Relaxed surfaces of Mn2Al2O7 (P2/m)

Miller indices refer to the conventional cell with roughly a = 9.9 Å, b = 2.9 Å, c = 14.7 Å, beta = 90.4°. A slab's termination, or an adsorbate's site, needn't be the most stable one. Unless it was free, the lattice is the bulk crystal's, which may come from another functional.

A (100) slab (16 Al, 16 Mn and 56 O atoms, net moment 12.2 μB), relaxed in r2SCAN with the first 54 atoms held:
88
Lattice="2.886 0 0 0 14.6711 0 0 0 34.6982" pbc="T T F"
O 0 6.799 11.417
Al 0 3.8 11.541
O 0 14.431 11.533
Al 1.443 10.183 12.056
Al 0 12.799 12.423
O 1.443 8.533 12.903
O 1.443 1.511 12.986
Mn 0 7.354 13.242
O 0 10.922 13.151
O 0 3.787 13.332
O 1.443 13.198 13.497
O 1.443 6.176 13.58
Al 0 1.91 14.061
Al 1.443 4.526 14.428
O 0 0.278 14.95
Al 0 10.909 14.943
O 0 7.91 15.067
O 1.443 2.635 15.168
Mn 1.443 13.775 15.234
O 0 4.898 15.517
O 1.443 10.131 15.503
O 0 12.559 15.59
Mn 1.443 8.332 16.21
O 1.443 6.615 16.944
Al 1.443 2.601 16.951
O 1.443 14.295 17.09
Mn 0 5.457 17.258
O 0 8.795 17.319
O 0 1.833 17.536
O 1.443 4.251 17.608
Mn 0 0.038 18.216
O 1.443 10.496 18.825
O 0 12.914 18.897
O 0 5.952 19.114
Mn 0 9.29 19.175
O 1.443 0.451 19.343
O 1.443 8.132 19.489
Al 1.443 12.146 19.482
Mn 1.443 6.415 20.223
O 0 2.188 20.843
O 1.443 4.616 20.93
O 0 9.849 20.916
Mn 1.443 0.972 21.199
O 1.443 12.111 21.265
O 0 6.837 21.366
Al 0 3.838 21.49
O 0 14.469 21.483
Al 1.443 10.221 22.005
Al 0 12.837 22.372
O 1.443 1.549 22.935
O 1.443 8.57 22.853
O 0 10.96 23.101
Mn 0 7.392 23.191
O 0 3.824 23.282
O 1.443 14.473 7.157
Mn 0 14.614 8.257
O 1.443 10.432 8.839
O 0 12.841 8.889
O 0 5.91 9.19
Mn 0 9.234 9.294
O 1.443 0.475 9.393
O 1.443 8.081 9.355
Al 1.443 12.093 9.502
Mn 1.443 6.306 10.23
O 0 2.151 10.893
O 1.443 4.554 10.973
O 0 9.777 10.968
Mn 1.443 0.944 11.234
O 1.443 12.032 11.284
O 1.443 13.257 23.432
O 1.443 6.191 23.498
Al 0 1.992 24.048
Al 1.443 4.556 24.334
Al 0 10.915 24.906
O 0 0.317 24.983
O 0 7.908 24.993
O 1.443 2.706 25.109
Mn 1.443 13.806 25.111
O 0 4.984 25.421
O 1.443 10.191 25.465
O 0 12.624 25.539
Mn 1.443 8.377 26.202
Al 1.443 2.554 26.979
O 1.443 6.646 27.038
Mn 0 5.461 27.102
O 0 8.809 27.219
O 0 1.845 27.445
O 1.443 4.316 27.549

A (103) slab (24 Al, 24 Mn and 84 O atoms, net moment 15.4 μB), relaxed in r2SCAN:
132
Lattice="2.886 0 0 0 33.3102 0 0 0 28.8395" pbc="T T F"
O 1.443 29.013 7.089
O 0 15.442 7.545
O 1.443 1.793 7.853
Al 0 29.017 7.926
O 0 21.505 8.294
Al 1.443 15.473 8.378
O 0 32.972 8.553
Mn 0 1.515 8.911
O 1.443 7.891 8.915
O 0 30.619 8.913
Al 1.443 31.886 8.877
O 1.443 19.393 9.021
O 0 27.723 9.232
O 0 3.457 9.308
Al 0 18.313 9.346
O 1.443 17.048 9.379
Mn 1.443 21.25 9.358
O 0 5.805 9.63
Mn 1.443 4.59 9.692
O 1.443 14.168 9.686
O 1.443 23.187 9.705
Mn 0 7.7 10.009
O 1.443 25.548 9.969
Mn 0 24.333 10.059
O 1.443 1.233 10.228
O 0 9.644 10.239
O 0 12.003 10.411
Mn 1.443 27.458 10.433
Mn 1.443 10.8 10.553
O 0 20.976 10.68
O 1.443 31.777 10.747
O 1.443 29.268 10.797
Mn 0 13.923 10.878
Al 0 30.374 10.878
O 0 18.203 11.218
O 1.443 7.48 11.285
O 0 15.714 11.257
Al 1.443 16.826 11.376
Al 1.443 0.086 11.548
O 1.443 4.413 11.576
O 0 27.134 11.638
Al 0 19.833 12.007
O 0 24.155 11.963
O 1.443 13.627 12.077
O 1.443 10.701 12.347
O 0 0.252 12.511
Al 0 4.611 12.54
O 0 30.51 12.726
Al 1.443 24.382 12.907
O 1.443 19.962 12.963
Al 1.443 7.508 13.106
O 1.443 16.898 13.224
O 0 6.207 13.314
O 0 8.674 13.294
Mn 0 10.478 13.549
Al 0 27.277 13.48
O 1.443 28.419 13.633
O 0 3.29 13.7
O 1.443 25.964 13.694
O 0 12.349 13.871
Mn 1.443 13.559 13.937
Mn 1.443 30.238 13.889
O 0 14.768 14.08
O 1.443 23.034 14.075
O 1.443 32.123 14.252
Mn 0 0 14.42
Mn 0 16.655 14.42
O 1.443 1.187 14.587
O 1.443 10.276 14.765
O 0 18.542 14.76
Mn 1.443 19.752 14.903
Mn 1.443 3.073 14.95
O 0 20.961 14.968
O 1.443 7.347 15.145
O 0 30.02 15.14
O 1.443 4.891 15.207
Mn 0 22.832 15.29
Al 0 6.033 15.36
O 0 24.636 15.546
O 0 27.103 15.525
O 1.443 16.412 15.615
Al 1.443 25.802 15.734
Al 1.443 8.928 15.932
O 1.443 13.349 15.877
O 0 2.8 16.114
Al 0 28.699 16.3
O 0 33.058 16.329
O 1.443 22.609 16.492
Al 0 13.477 16.833
O 1.443 19.683 16.762
O 0 9.155 16.877
O 0 6.176 17.202
O 1.443 28.897 17.264
Al 1.443 33.224 17.292
Al 1.443 16.485 17.463
O 0 15.108 17.621
O 0 17.597 17.583
O 1.443 25.83 17.554
Al 0 2.936 17.961
O 1.443 4.042 18.042
Mn 0 19.387 17.962
O 1.443 1.533 18.092
O 0 12.334 18.16
Mn 1.443 22.51 18.286
Mn 1.443 5.852 18.407
O 0 21.308 18.429
O 0 23.666 18.6
O 1.443 32.077 18.611
Mn 0 8.977 18.781
Mn 0 25.61 18.831
O 1.443 7.763 18.87
O 1.443 10.123 19.135
Mn 1.443 28.72 19.148
O 1.443 19.142 19.154
O 0 27.505 19.209
Mn 1.443 12.06 19.481
Al 0 14.997 19.493
O 1.443 16.262 19.461
O 0 29.853 19.532
O 0 5.587 19.608
O 1.443 13.917 19.818
O 0 2.691 19.927
O 1.443 25.419 19.924
Mn 0 31.795 19.928
Al 1.443 1.424 19.962
O 0 0.338 20.286
O 0 11.806 20.546
Al 1.443 17.838 20.461
Al 0 4.293 20.914
O 1.443 31.517 20.987
O 0 17.868 21.294
O 1.443 4.297 21.75

A (10-1) slab (16 Al, 16 Mn and 56 O atoms, net moment 12 μB), relaxed in r2SCAN:
88
Lattice="2.886 0 0 0 17.6955 0 0 0 33.8949" pbc="T T F"
O 0 15.614 7.071
Mn 1.443 16.492 7.725
O 0 0.067 8.114
O 0 4.33 8.662
Al 0 1.271 9.396
O 1.443 2.2 9.389
O 1.443 15.854 9.429
Mn 1.443 4.12 9.747
O 1.443 6.035 10.048
Al 0 16.066 10.571
Mn 0 7.029 10.675
O 0 0.205 10.883
O 0 3.87 11.025
O 1.443 8.247 10.959
O 1.443 12.519 11.708
O 1.443 15.843 11.785
Al 1.443 0.333 12.288
O 0 6.515 12.341
O 0 10.249 12.271
O 1.443 2.124 12.417
Al 1.443 9.324 12.423
Mn 0 3.315 12.777
Mn 0 12.131 12.774
O 1.443 4.45 13.217
Al 1.443 14.875 13.31
O 0 17.635 13.312
O 0 13.962 13.391
Al 1.443 6.272 13.517
O 1.443 8.233 13.85
O 1.443 11.731 13.98
O 0 2.713 14.647
O 1.443 15.958 14.716
O 0 6.256 14.764
Mn 0 17.14 15.109
Al 0 8.251 15.241
O 0 10.071 15.405
O 1.443 0.592 15.454
Mn 1.443 2.432 15.814
Mn 1.443 11.227 15.763
O 0 12.442 16.156
O 1.443 4.31 16.266
Al 0 5.275 16.281
O 1.443 7.927 16.31
O 0 16.531 16.891
O 0 2.17 17.004
O 1.443 10.775 17.585
Al 0 13.426 17.614
O 1.443 14.392 17.629
O 0 6.259 17.739
Mn 1.443 7.475 18.132
Mn 1.443 16.269 18.081
O 1.443 0.414 18.441
O 0 8.631 18.49
Al 0 10.45 18.654
Mn 0 1.561 18.786
O 0 12.445 19.13
O 1.443 2.744 19.179
O 0 15.988 19.248
O 1.443 6.97 19.915
O 1.443 10.468 20.045
Al 1.443 12.43 20.378
O 0 4.739 20.504
O 0 1.067 20.583
Al 1.443 3.826 20.585
O 1.443 14.252 20.678
Mn 0 6.57 21.121
Mn 0 15.387 21.118
Al 1.443 9.377 21.472
O 1.443 16.578 21.478
Al 1.443 0.673 21.607
O 0 8.452 21.624
O 0 12.186 21.554
O 1.443 2.858 22.11
O 1.443 6.182 22.187
O 1.443 10.454 22.936
O 0 14.831 22.87
O 0 0.801 23.011
Mn 0 11.673 23.219
Al 0 2.636 23.323
O 1.443 12.667 23.847
Mn 1.443 14.582 24.148
O 1.443 2.847 24.465
O 1.443 16.501 24.506
Al 0 17.431 24.499
O 0 14.372 25.233
O 0 0.939 25.781
Mn 1.443 2.209 26.17
O 0 3.087 26.824

A (001) slab (8 Al, 8 Mn and 28 O atoms, net moment 5.9 μB), relaxed in r2SCAN with the first 16 atoms held:
44
Lattice="2.886 0 0 0 9.9498 0 0 0 27.7929" pbc="T T F"
O 1.443 8.703 11.462
Mn 1.443 2.031 11.674
O 1.443 5.337 11.888
O 0 0.92 12.133
Mn 0 9.012 12.621
O 0 7.269 13.174
O 1.443 2.731 13.476
Al 1.443 6.178 13.542
O 1.443 9.358 13.828
Al 0 3.288 14.256
O 0 5.08 14.276
O 1.443 6.911 15.435
Al 1.443 8.694 15.475
O 0 2.634 15.904
Al 0 5.801 16.156
O 0 9.276 16.246
O 0 4.971 7.281
O 1.443 0.595 7.686
Al 1.443 3.85 7.881
O 1.443 7.46 7.866
O 0 2.75 7.98
Al 0 6.525 7.988
Mn 0 1.051 8.687
O 0 9.178 9.375
O 1.443 4.628 9.555
Mn 1.443 8.122 9.722
O 0 6.783 9.88
O 1.443 1.476 9.951
Mn 0 4.944 10.746
O 0 3.216 11.327
O 1.443 4.674 16.472
Mn 1.443 3.009 17.087
O 0 6.499 17.82
O 1.443 1.161 17.916
Mn 0 9.787 18.071
O 0 3.293 18.276
O 1.443 8.714 18.343
Mn 1.443 6.894 19.083
Al 1.443 1.429 19.809
O 1.443 5.198 19.823
O 0 0.48 19.912
Al 0 4.11 19.938
O 0 7.375 20.086
O 1.443 2.973 20.538
